Relaxed structures from a DFT study of CHC adsorbed on Ir(111) precovered with 3.9 O per nm²

They can include metastable forms and reference structures, such as a clean host or a free molecule. Learned potentials proposed many of the starting structures, and made any amorphous part.

A slab (C2HIr96O4), relaxed in rev-vdW-DF2 with the first 64 atoms held:
103
Lattice="10.9144 0 0 -5.4572 9.4522 0 0 0 27.5" pbc="T T F"
Ir 1.364 0.788 6
Ir 4.093 0.788 6
Ir 6.822 0.788 6
Ir 9.55 0.788 6
Ir 0 3.151 6
Ir 2.729 3.151 6
Ir 5.457 3.151 6
Ir 8.186 3.151 6
Ir -1.364 5.514 6
Ir 1.364 5.514 6
Ir 4.093 5.514 6
Ir 6.822 5.514 6
Ir -2.729 7.877 6
Ir 0 7.877 6
Ir 2.729 7.877 6
Ir 5.457 7.877 6
Ir 0 0 8.228
Ir 2.729 0 8.228
Ir 5.457 0 8.228
Ir 8.186 0 8.228
Ir -1.364 2.363 8.228
Ir 1.364 2.363 8.228
Ir 4.093 2.363 8.228
Ir 6.822 2.363 8.228
Ir -2.729 4.726 8.228
Ir 0 4.726 8.228
Ir 2.729 4.726 8.228
Ir 5.457 4.726 8.228
Ir -4.093 7.089 8.228
Ir -1.364 7.089 8.228
Ir 1.364 7.089 8.228
Ir 4.093 7.089 8.228
Ir 0 1.575 10.456
Ir 2.729 1.575 10.456
Ir 5.457 1.575 10.456
Ir 8.186 1.575 10.456
Ir -1.364 3.938 10.456
Ir 1.364 3.938 10.456
Ir 4.093 3.938 10.456
Ir 6.822 3.938 10.456
Ir -2.729 6.301 10.456
Ir 0 6.301 10.456
Ir 2.729 6.301 10.456
Ir 5.457 6.301 10.456
Ir -4.093 8.665 10.456
Ir -1.364 8.665 10.456
Ir 1.364 8.665 10.456
Ir 4.093 8.665 10.456
Ir 1.364 0.788 12.684
Ir 4.093 0.788 12.684
Ir 6.822 0.788 12.684
Ir 9.55 0.788 12.684
Ir 0 3.151 12.684
Ir 2.729 3.151 12.684
Ir 5.457 3.151 12.684
Ir 8.186 3.151 12.684
Ir -1.364 5.514 12.684
Ir 1.364 5.514 12.684
Ir 4.093 5.514 12.684
Ir 6.822 5.514 12.684
Ir -2.729 7.877 12.684
Ir 0 7.877 12.684
Ir 2.729 7.877 12.684
Ir 5.457 7.877 12.684
Ir 0.008 0.018 14.905
Ir 1.384 2.374 14.904
Ir 4.107 2.357 14.893
Ir 6.819 2.371 14.92
Ir 9.549 2.362 14.877
Ir -2.709 4.723 14.903
Ir 0.002 4.74 14.872
Ir 2.722 4.722 14.919
Ir 5.467 4.743 14.915
Ir -4.082 7.089 14.874
Ir -1.354 7.082 14.939
Ir 1.37 7.104 14.893
Ir 4.1 7.072 14.921
Ir -2.731 9.434 14.925
Ir 0.001 9.45 14.873
Ir 2.74 9.433 14.914
Ir 0.009 1.581 17.109
Ir 2.753 1.565 17.067
Ir 8.218 1.576 17.053
Ir -1.352 3.909 17.133
Ir 4.116 3.896 17.075
Ir 6.862 3.912 17.117
Ir -2.66 6.266 17.143
Ir -0.004 6.297 17.131
Ir 2.731 6.307 17.114
Ir -4.087 8.694 17.127
Ir 4.108 8.681 17.11
Ir 5.477 1.623 17.184
Ir 1.432 3.905 17.231
Ir 5.42 6.268 17.215
Ir -1.44 8.607 17.154
Ir 1.427 8.685 17.169
O 6.889 5.472 18.441
O -0.036 3.099 18.463
O 1.379 5.576 18.456
O 5.464 7.943 18.456
C -0.253 9.315 18.469
C 6.354 0.494 18.821
H 6.85 0.782 19.745

A slab (C2HIr96O4), relaxed in rev-vdW-DF2 with the first 64 atoms held:
103
Lattice="10.9144 0 0 -5.4572 9.4522 0 0 0 27.5" pbc="T T F"
Ir 1.364 0.788 6
Ir 4.093 0.788 6
Ir 6.822 0.788 6
Ir 9.55 0.788 6
Ir 0 3.151 6
Ir 2.729 3.151 6
Ir 5.457 3.151 6
Ir 8.186 3.151 6
Ir -1.364 5.514 6
Ir 1.364 5.514 6
Ir 4.093 5.514 6
Ir 6.822 5.514 6
Ir -2.729 7.877 6
Ir 0 7.877 6
Ir 2.729 7.877 6
Ir 5.457 7.877 6
Ir 0 0 8.228
Ir 2.729 0 8.228
Ir 5.457 0 8.228
Ir 8.186 0 8.228
Ir -1.364 2.363 8.228
Ir 1.364 2.363 8.228
Ir 4.093 2.363 8.228
Ir 6.822 2.363 8.228
Ir -2.729 4.726 8.228
Ir 0 4.726 8.228
Ir 2.729 4.726 8.228
Ir 5.457 4.726 8.228
Ir -4.093 7.089 8.228
Ir -1.364 7.089 8.228
Ir 1.364 7.089 8.228
Ir 4.093 7.089 8.228
Ir 0 1.575 10.456
Ir 2.729 1.575 10.456
Ir 5.457 1.575 10.456
Ir 8.186 1.575 10.456
Ir -1.364 3.938 10.456
Ir 1.364 3.938 10.456
Ir 4.093 3.938 10.456
Ir 6.822 3.938 10.456
Ir -2.729 6.301 10.456
Ir 0 6.301 10.456
Ir 2.729 6.301 10.456
Ir 5.457 6.301 10.456
Ir -4.093 8.665 10.456
Ir -1.364 8.665 10.456
Ir 1.364 8.665 10.456
Ir 4.093 8.665 10.456
Ir 1.364 0.788 12.684
Ir 4.093 0.788 12.684
Ir 6.822 0.788 12.684
Ir 9.55 0.788 12.684
Ir 0 3.151 12.684
Ir 2.729 3.151 12.684
Ir 5.457 3.151 12.684
Ir 8.186 3.151 12.684
Ir -1.364 5.514 12.684
Ir 1.364 5.514 12.684
Ir 4.093 5.514 12.684
Ir 6.822 5.514 12.684
Ir -2.729 7.877 12.684
Ir 0 7.877 12.684
Ir 2.729 7.877 12.684
Ir 5.457 7.877 12.684
Ir 2.735 0.001 14.877
Ir 5.469 0.002 14.932
Ir 8.188 0 14.875
Ir 1.37 2.344 14.921
Ir 6.839 2.35 14.9
Ir -1.348 2.38 14.903
Ir 4.093 2.356 14.893
Ir 0.011 4.727 14.884
Ir 2.749 4.731 14.917
Ir 5.457 4.728 14.881
Ir 8.174 4.725 14.9
Ir -4.073 7.096 14.925
Ir -1.355 7.105 14.891
Ir 1.353 7.08 14.907
Ir 4.098 7.104 14.914
Ir 5.455 9.441 14.916
Ir 0.009 1.631 17.112
Ir 5.55 1.562 17.115
Ir 8.223 1.6 17.134
Ir 1.423 3.922 17.069
Ir 6.826 3.929 17.118
Ir -1.348 3.956 17.113
Ir 4.087 3.962 17.148
Ir 2.734 6.247 17.131
Ir -2.736 6.268 17.124
Ir -0.002 6.291 17.122
Ir 5.503 6.297 17.073
Ir 1.355 8.648 17.136
Ir 2.726 1.59 17.172
Ir -4.114 8.601 17.154
Ir 4.133 8.634 17.213
Ir -1.296 8.696 17.171
O 5.466 3.162 18.44
O 2.679 7.816 18.442
O 9.579 0.859 18.452
O -1.353 5.509 18.455
C -3.001 9.343 18.511
C 3.631 0.482 18.836
H 4.148 0.799 19.738

A slab (C2HIr96O4), relaxed in rev-vdW-DF2 with the first 64 atoms held:
103
Lattice="10.9144 0 0 -5.4572 9.4522 0 0 0 27.5" pbc="T T F"
Ir 1.364 0.788 6
Ir 4.093 0.788 6
Ir 6.822 0.788 6
Ir 9.55 0.788 6
Ir 0 3.151 6
Ir 2.729 3.151 6
Ir 5.457 3.151 6
Ir 8.186 3.151 6
Ir -1.364 5.514 6
Ir 1.364 5.514 6
Ir 4.093 5.514 6
Ir 6.822 5.514 6
Ir -2.729 7.877 6
Ir 0 7.877 6
Ir 2.729 7.877 6
Ir 5.457 7.877 6
Ir 0 0 8.228
Ir 2.729 0 8.228
Ir 5.457 0 8.228
Ir 8.186 0 8.228
Ir -1.364 2.363 8.228
Ir 1.364 2.363 8.228
Ir 4.093 2.363 8.228
Ir 6.822 2.363 8.228
Ir -2.729 4.726 8.228
Ir 0 4.726 8.228
Ir 2.729 4.726 8.228
Ir 5.457 4.726 8.228
Ir -4.093 7.089 8.228
Ir -1.364 7.089 8.228
Ir 1.364 7.089 8.228
Ir 4.093 7.089 8.228
Ir 0 1.575 10.456
Ir 2.729 1.575 10.456
Ir 5.457 1.575 10.456
Ir 8.186 1.575 10.456
Ir -1.364 3.938 10.456
Ir 1.364 3.938 10.456
Ir 4.093 3.938 10.456
Ir 6.822 3.938 10.456
Ir -2.729 6.301 10.456
Ir 0 6.301 10.456
Ir 2.729 6.301 10.456
Ir 5.457 6.301 10.456
Ir -4.093 8.665 10.456
Ir -1.364 8.665 10.456
Ir 1.364 8.665 10.456
Ir 4.093 8.665 10.456
Ir 1.364 0.788 12.684
Ir 4.093 0.788 12.684
Ir 6.822 0.788 12.684
Ir 9.55 0.788 12.684
Ir 0 3.151 12.684
Ir 2.729 3.151 12.684
Ir 5.457 3.151 12.684
Ir 8.186 3.151 12.684
Ir -1.364 5.514 12.684
Ir 1.364 5.514 12.684
Ir 4.093 5.514 12.684
Ir 6.822 5.514 12.684
Ir -2.729 7.877 12.684
Ir 0 7.877 12.684
Ir 2.729 7.877 12.684
Ir 5.457 7.877 12.684
Ir 0.007 0.018 14.905
Ir 1.384 2.374 14.904
Ir 4.107 2.357 14.893
Ir 6.819 2.371 14.92
Ir 9.549 2.362 14.877
Ir -2.709 4.722 14.903
Ir 0.003 4.74 14.872
Ir 2.722 4.721 14.919
Ir 5.466 4.743 14.915
Ir -4.083 7.089 14.874
Ir -1.354 7.082 14.939
Ir 1.369 7.104 14.893
Ir 4.1 7.072 14.922
Ir -2.731 9.433 14.925
Ir 0.001 9.45 14.873
Ir 2.74 9.433 14.914
Ir 0.009 1.581 17.109
Ir 2.753 1.565 17.067
Ir 8.218 1.576 17.053
Ir -1.352 3.909 17.132
Ir 4.116 3.896 17.076
Ir 6.861 3.912 17.117
Ir -2.66 6.266 17.143
Ir -0.004 6.297 17.13
Ir 2.73 6.307 17.114
Ir -4.088 8.693 17.126
Ir 4.107 8.681 17.11
Ir 5.477 1.623 17.185
Ir 1.432 3.905 17.231
Ir 5.42 6.268 17.215
Ir -1.441 8.606 17.153
Ir 1.427 8.686 17.169
O 6.889 5.472 18.441
O -0.036 3.099 18.464
O 1.379 5.576 18.456
O 5.464 7.943 18.456
C -0.259 9.315 18.47
C 6.35 0.489 18.823
H 6.845 0.776 19.747

A slab (C2HIr96O4), relaxed in rev-vdW-DF2 with the first 64 atoms held:
103
Lattice="10.9144 0 0 -5.4572 9.4522 0 0 0 27.5" pbc="T T F"
Ir 1.364 0.788 6
Ir 4.093 0.788 6
Ir 6.822 0.788 6
Ir 9.55 0.788 6
Ir 0 3.151 6
Ir 2.729 3.151 6
Ir 5.457 3.151 6
Ir 8.186 3.151 6
Ir -1.364 5.514 6
Ir 1.364 5.514 6
Ir 4.093 5.514 6
Ir 6.822 5.514 6
Ir -2.729 7.877 6
Ir 0 7.877 6
Ir 2.729 7.877 6
Ir 5.457 7.877 6
Ir 0 0 8.228
Ir 2.729 0 8.228
Ir 5.457 0 8.228
Ir 8.186 0 8.228
Ir -1.364 2.363 8.228
Ir 1.364 2.363 8.228
Ir 4.093 2.363 8.228
Ir 6.822 2.363 8.228
Ir -2.729 4.726 8.228
Ir 0 4.726 8.228
Ir 2.729 4.726 8.228
Ir 5.457 4.726 8.228
Ir -4.093 7.089 8.228
Ir -1.364 7.089 8.228
Ir 1.364 7.089 8.228
Ir 4.093 7.089 8.228
Ir 0 1.575 10.456
Ir 2.729 1.575 10.456
Ir 5.457 1.575 10.456
Ir 8.186 1.575 10.456
Ir -1.364 3.938 10.456
Ir 1.364 3.938 10.456
Ir 4.093 3.938 10.456
Ir 6.822 3.938 10.456
Ir -2.729 6.301 10.456
Ir 0 6.301 10.456
Ir 2.729 6.301 10.456
Ir 5.457 6.301 10.456
Ir -4.093 8.665 10.456
Ir -1.364 8.665 10.456
Ir 1.364 8.665 10.456
Ir 4.093 8.665 10.456
Ir 1.364 0.788 12.684
Ir 4.093 0.788 12.684
Ir 6.822 0.788 12.684
Ir 9.55 0.788 12.684
Ir 0 3.151 12.684
Ir 2.729 3.151 12.684
Ir 5.457 3.151 12.684
Ir 8.186 3.151 12.684
Ir -1.364 5.514 12.684
Ir 1.364 5.514 12.684
Ir 4.093 5.514 12.684
Ir 6.822 5.514 12.684
Ir -2.729 7.877 12.684
Ir 0 7.877 12.684
Ir 2.729 7.877 12.684
Ir 5.457 7.877 12.684
Ir 5.461 -0.001 14.88
Ir 4.091 2.34 14.92
Ir 9.561 2.341 14.901
Ir 1.378 2.371 14.905
Ir 6.823 2.353 14.895
Ir -0.014 4.713 14.898
Ir 2.738 4.722 14.881
Ir 5.476 4.73 14.913
Ir 8.185 4.721 14.881
Ir -4.09 7.103 14.915
Ir -1.345 7.088 14.92
Ir 1.37 7.097 14.881
Ir 4.078 7.078 14.911
Ir -2.727 9.433 14.919
Ir 2.732 9.445 14.933
Ir 5.454 9.446 14.878
Ir 8.257 1.536 17.127
Ir 0.032 1.578 17.13
Ir 2.735 1.607 17.111
Ir 5.441 1.635 17.146
Ir -1.363 3.912 17.123
Ir 1.378 3.935 17.113
Ir 4.14 3.93 17.065
Ir 6.814 3.965 17.146
Ir -0.014 6.226 17.109
Ir 5.465 6.245 17.131
Ir -2.689 6.293 17.074
Ir 2.722 6.274 17.122
Ir -4.027 8.624 17.22
Ir -1.331 8.593 17.168
Ir 4.053 8.644 17.151
Ir 1.404 8.662 17.182
O 8.188 3.14 18.431
O 5.408 7.821 18.429
C 5.543 0.328 18.522
O 1.395 0.843 18.457
O 1.374 5.485 18.457
C -0.009 8.472 18.851
H 0.011 7.865 19.752

A slab (C2HIr96O4), relaxed in rev-vdW-DF2 with the first 64 atoms held:
103
Lattice="10.9144 0 0 -5.4572 9.4522 0 0 0 27.5" pbc="T T F"
Ir 1.364 0.788 6
Ir 4.093 0.788 6
Ir 6.822 0.788 6
Ir 9.55 0.788 6
Ir 0 3.151 6
Ir 2.729 3.151 6
Ir 5.457 3.151 6
Ir 8.186 3.151 6
Ir -1.364 5.514 6
Ir 1.364 5.514 6
Ir 4.093 5.514 6
Ir 6.822 5.514 6
Ir -2.729 7.877 6
Ir 0 7.877 6
Ir 2.729 7.877 6
Ir 5.457 7.877 6
Ir 0 0 8.228
Ir 2.729 0 8.228
Ir 5.457 0 8.228
Ir 8.186 0 8.228
Ir -1.364 2.363 8.228
Ir 1.364 2.363 8.228
Ir 4.093 2.363 8.228
Ir 6.822 2.363 8.228
Ir -2.729 4.726 8.228
Ir 0 4.726 8.228
Ir 2.729 4.726 8.228
Ir 5.457 4.726 8.228
Ir -4.093 7.089 8.228
Ir -1.364 7.089 8.228
Ir 1.364 7.089 8.228
Ir 4.093 7.089 8.228
Ir 0 1.575 10.456
Ir 2.729 1.575 10.456
Ir 5.457 1.575 10.456
Ir 8.186 1.575 10.456
Ir -1.364 3.938 10.456
Ir 1.364 3.938 10.456
Ir 4.093 3.938 10.456
Ir 6.822 3.938 10.456
Ir -2.729 6.301 10.456
Ir 0 6.301 10.456
Ir 2.729 6.301 10.456
Ir 5.457 6.301 10.456
Ir -4.093 8.665 10.456
Ir -1.364 8.665 10.456
Ir 1.364 8.665 10.456
Ir 4.093 8.665 10.456
Ir 1.364 0.788 12.684
Ir 4.093 0.788 12.684
Ir 6.822 0.788 12.684
Ir 9.55 0.788 12.684
Ir 0 3.151 12.684
Ir 2.729 3.151 12.684
Ir 5.457 3.151 12.684
Ir 8.186 3.151 12.684
Ir -1.364 5.514 12.684
Ir 1.364 5.514 12.684
Ir 4.093 5.514 12.684
Ir 6.822 5.514 12.684
Ir -2.729 7.877 12.684
Ir 0 7.877 12.684
Ir 2.729 7.877 12.684
Ir 5.457 7.877 12.684
Ir 10.912 -0.001 14.873
Ir -1.364 2.365 14.878
Ir 1.385 2.363 14.897
Ir 4.102 2.365 14.883
Ir 6.815 2.364 14.933
Ir -2.721 4.73 14.875
Ir -0.008 4.722 14.919
Ir 2.738 4.745 14.9
Ir 5.481 4.733 14.944
Ir -4.084 7.086 14.875
Ir -1.361 7.091 14.938
Ir 1.364 7.087 14.876
Ir 4.104 7.074 14.91
Ir -2.729 9.433 14.907
Ir 0.015 9.443 14.893
Ir 2.737 9.448 14.936
Ir 8.217 1.544 17.112
Ir 0.055 1.591 17.065
Ir 2.715 1.583 17.14
Ir 5.449 1.561 17.118
Ir -1.318 3.906 17.138
Ir 1.383 3.893 17.064
Ir 4.065 3.95 17.079
Ir -0.081 6.247 17.145
Ir -2.695 6.328 17.148
Ir -4.101 8.69 17.125
Ir -1.402 8.65 17.122
Ir 4.133 8.732 17.103
Ir 6.781 3.877 17.218
Ir 2.739 6.267 17.172
Ir 5.427 6.287 17.214
Ir 1.418 8.674 17.163
O 4.089 0.786 18.442
O 8.256 3.089 18.448
O 6.895 5.535 18.434
C 1.093 6.888 18.498
O 5.456 7.954 18.46
C 2.207 7.579 18.834
H 2.738 7.864 19.739
